Relaxed point defects in NiRuW2 (I4/mmm)

Each is one defect in a periodic cell, named by the atoms that it adds and removes. Nearby atoms may have rearranged, and its site needn't be the most stable one. Unless it was free, the lattice is the bulk crystal's, which may come from another functional.

One Ni vacancy (Ni15Ru16W32), relaxed in r2SCAN:
63
Lattice="0 7.6415 7.6212 7.6415 0 7.6212 15.283 15.283 15.2425" pbc="T T T"
Ru 3.821 0 3.811
Ni 1.908 1.908 3.802
Ru 0 3.821 3.811
Ru 3.821 3.821 3.811
Ru 5.72 1.921 7.621
Ni 3.821 3.821 7.621
Ni 7.641 3.826 7.621
Ru 1.921 5.72 7.621
Ru 5.732 5.732 7.621
Ni 3.826 7.641 7.621
Ni 7.641 7.641 7.621
W 7.641 1.92 9.494
W 5.733 3.828 9.533
W 9.55 3.828 9.533
W 3.828 5.733 9.533
W 7.641 5.74 9.533
W 1.92 7.641 9.494
W 5.74 7.641 9.533
W 9.543 7.641 9.533
W 3.828 9.55 9.533
W 7.641 9.543 9.533
Ni 9.549 5.734 11.441
Ru 11.462 7.641 11.432
Ni 5.734 9.549 11.441
Ni 9.549 9.549 11.441
Ru 7.641 11.462 11.432
Ru 11.462 11.462 11.432
Ru 7.641 7.641 11.481
W 11.469 5.733 13.331
W 11.469 9.55 13.331
W 5.733 11.469 13.331
W 9.55 11.469 13.331
W 9.561 7.641 13.37
W 7.641 9.561 13.37
Ru 9.563 9.563 15.242
Ru 13.373 9.551 15.242
Ni 11.462 11.462 15.242
Ni 15.283 11.457 15.242
Ru 9.551 13.373 15.242
Ru 13.362 13.362 15.242
Ni 11.457 15.283 15.242
W 15.283 13.363 17.115
W 13.363 15.283 17.115
W 13.375 11.455 17.154
W 17.191 11.455 17.154
W 11.455 13.375 17.154
W 11.455 17.191 17.154
Ni 13.375 13.375 19.044
Ni 17.191 13.375 19.044
Ru 15.283 15.283 19.004
Ni 13.375 17.191 19.044
W 15.283 13.381 20.952
W 19.097 13.375 20.952
W 13.381 15.283 20.952
W 17.185 15.283 20.952
W 21.005 15.283 20.991
W 15.283 17.185 20.952
W 19.097 17.191 20.952
W 13.375 19.097 20.952
W 17.191 19.097 20.952
W 15.283 21.005 20.991
Ru 17.193 17.193 22.864
Ni 21.017 21.017 26.683
